Relaxed crystal structures

BaS4O13 (C2/c), relaxed in r2SCAN:
{"group": "C2/c", "cell": {"a": 9.319, "b": 11.869, "c": 9.613, "beta": 98.32}, "sites": [["Ba", "4e", 0, 0.197, 0.25], ["S", "8f", 0.0965, 0.3283, 0.8823], ["S", "8f", 0.2425, 0.0449, 0.5764], ["O", "4e", 0, 0.6085, 0.25], ["O", "8f", 0.0027, 0.2616, 0.9534], ["O", "8f", 0.1289, 0.0151, 0.1299], ["O", "8f", 0.1406, 0.432, 0.9714], ["O", "8f", 0.1574, 0.394, 0.3242], ["O", "8f", 0.2092, 0.0927, 0.4387], ["O", "8f", 0.2149, 0.275, 0.8301]]}
